Relaxed structures from a DFT study of the aqueous cleavage of the Si-N bond of Si(NH2)2-NH in the ring Si(NH2)2NH(SiH2NH) (a cluster model of silicon nitride) by HF; 3 further explicit waters

They can include metastable forms and fragments. Learned potentials proposed many of the starting structures.

The reactants' complex (1 F, 15 H, 4 N, 3 O and 2 Si atoms, singlet), relaxed in B3LYP-D4 in a continuum of water:
25
pbc="F F F"
N 2.169 -2.301 -0.408
Si 1.395 -0.812 -0.455
N 1.907 0.131 0.857
N 1.183 -0.165 -2.036
Si -0.533 -0.142 -2.092
N -0.476 -0.843 -0.406
F -1.671 0.684 1.437
O 0.06 -0.492 3.114
O 0.062 2.579 0.838
O -3.767 0.951 -0.138
H 2.152 -2.95 -1.191
H 2.493 -2.732 0.454
H 1.524 1.079 0.94
H 2.885 0.096 1.139
H 1.877 0.143 -2.712
H -1.196 -1.075 -3.022
H -1.19 1.178 -2.081
H -0.937 -0.252 0.345
H -0.637 1.91 1.058
H 0.818 -0.413 2.498
H -0.664 -0.063 2.601
H -0.876 -1.785 -0.307
H -0.102 2.814 -0.087
H -2.986 0.876 0.468
H -3.491 1.584 -0.816

The products' complex (1 F, 15 H, 4 N, 3 O and 2 Si atoms, singlet), relaxed in B3LYP-D4 in a continuum of water:
25
pbc="F F F"
N -0.207 -0.803 -2.191
Si 1.051 -0.613 -0.674
N 0.251 -1.955 0.113
N 0.505 1.021 -0.444
Si 0.826 2.029 0.913
N 0.229 1.362 2.413
F 2.145 -0.45 0.654
O 2.282 -0.909 -1.782
O -1.731 -0.577 1.598
O -2.822 -0.086 -0.897
H -0.003 -0.132 -2.938
H -1.181 -0.632 -1.886
H 0.786 -2.435 0.835
H -1.068 -1.146 1.121
H -0.269 1.348 -1.02
H 0.063 3.288 0.716
H 2.272 2.351 1.006
H -0.173 -1.731 -2.622
H -0.251 -2.643 -0.445
H 3.166 -0.899 -1.388
H -2.483 -0.165 0.03
H -2.947 0.865 -1.034
H -1.164 0.165 1.93
H -0.119 2.041 3.092
H 0.841 0.706 2.9

An intermediate (1 F, 15 H, 4 N, 3 O and 2 Si atoms, singlet), relaxed in B3LYP-D4 in a continuum of water:
25
pbc="F F F"
N -1.437 0.15 -0.598
Si -0.552 -1.214 0.02
N -1.997 -1.441 1.407
N 0.632 -1.125 1.301
Si 2.026 -1.142 0.287
N 0.937 -1.091 -1.062
F -1.063 -2.689 -0.545
O 1.499 3.139 -0.361
O -0.762 2.313 1.098
O 1.347 1.273 -2.431
H -1.148 0.506 -1.507
H -2.454 0.176 -0.528
H -2.93 -1.575 1.003
H -1.815 -2.263 1.99
H 0.51 -1.039 2.305
H 2.884 -2.356 0.37
H 2.925 0.034 0.428
H -1.004 1.538 0.519
H -2.062 -0.639 2.042
H 1.46 2.502 -1.111
H 0.554 1.434 -2.963
H -0.48 1.914 1.936
H 0.727 2.892 0.196
H 1.044 -1.715 -1.861
H 1.159 0.418 -1.935

An intermediate (1 F, 15 H, 4 N, 3 O and 2 Si atoms, singlet), relaxed in B3LYP-D4 in a continuum of water:
25
pbc="F F F"
N 1.553 1.624 1.946
Si 0.233 1.156 0.983
N -0.585 -0.4 1.494
N -0.143 1.726 -0.619
Si 0.993 0.939 -1.631
N 1.519 -0.024 -0.227
F -0.899 2.107 1.775
O -2.796 0.299 -1.479
O -1.674 -1.821 -0.365
O 0.711 -2.824 -0.682
H 2.513 1.323 1.82
H 1.447 2.313 2.685
H 0.09 -1.045 1.918
H -1.298 -0.222 2.209
H -0.692 2.566 -0.79
H 2.094 1.771 -2.163
H 0.432 0.09 -2.703
H 2.512 0.039 0.017
H -2.3 -2.439 0.039
H -2.09 0.936 -1.277
H -2.433 -0.551 -1.083
H 1.301 -1.036 -0.306
H -1.094 -1.003 0.675
H -0.251 -2.509 -0.615
H 0.855 -3.014 -1.621
